Relaxed surfaces of Ag (Fm-3m)

Miller indices refer to the conventional cell with roughly a = 4.1 Å. A slab's termination, or an adsorbate's site, needn't be the most stable one. Unless it was free, the lattice is the bulk crystal's, which may come from another functional.

A (111) slab with CO added as an adsorbate (Ag12CO), relaxed in RPBE with the first 6 atoms held:
14
Lattice="0 5.1573 0 -4.4663 2.5786 0 0 0 21.6935" pbc="T T F"
Ag 0 0 5.966
Ag -1.489 2.579 5.966
Ag -2.978 5.157 5.966
Ag -2.978 1.719 8.387
Ag 0 1.719 8.387
Ag -1.489 4.298 8.387
Ag -3.004 3.42 10.822
Ag 0 3.467 10.822
Ag -1.462 5.999 10.822
Ag -1.489 2.575 13.18
Ag -2.978 5.154 13.18
Ag 0 5.154 13.353
C 0 5.136 15.569
O 0 5.105 16.716

A (111) slab with CO added as an adsorbate (Ag12CO), relaxed in RPBE with the first 6 atoms held:
14
Lattice="0 5.1573 0 -4.4663 2.5786 0 0 0 21.6935" pbc="T T F"
Ag 0 0 5.966
Ag -1.489 2.579 5.966
Ag -2.978 5.157 5.966
Ag -2.978 1.719 8.387
Ag 0 1.719 8.387
Ag -1.489 4.298 8.387
Ag -1.504 0.868 10.792
Ag -2.962 3.442 10.842
Ag -4.462 6.001 10.842
Ag -0.004 0.003 13.176
Ag -1.47 2.608 13.297
Ag -2.994 5.126 13.297
C -2.262 1.306 15.094
O -2.279 1.316 16.252

A (111) slab with CO added as an adsorbate (Ag12CO), relaxed in RPBE with the first 6 atoms held:
14
Lattice="0 5.1573 0 -4.4663 2.5786 0 0 0 21.6935" pbc="T T F"
Ag 0 0 5.966
Ag -1.489 2.579 5.966
Ag -2.978 5.157 5.966
Ag -2.978 1.719 8.387
Ag 0 1.719 8.387
Ag -1.489 4.298 8.387
Ag -1.489 0.86 10.781
Ag -2.978 3.438 10.863
Ag 0 3.438 10.863
Ag -4.442 2.565 13.291
Ag -1.489 2.606 13.291
Ag -3.001 5.144 13.291
C -1.489 0.86 14.956
O -1.489 0.86 16.119
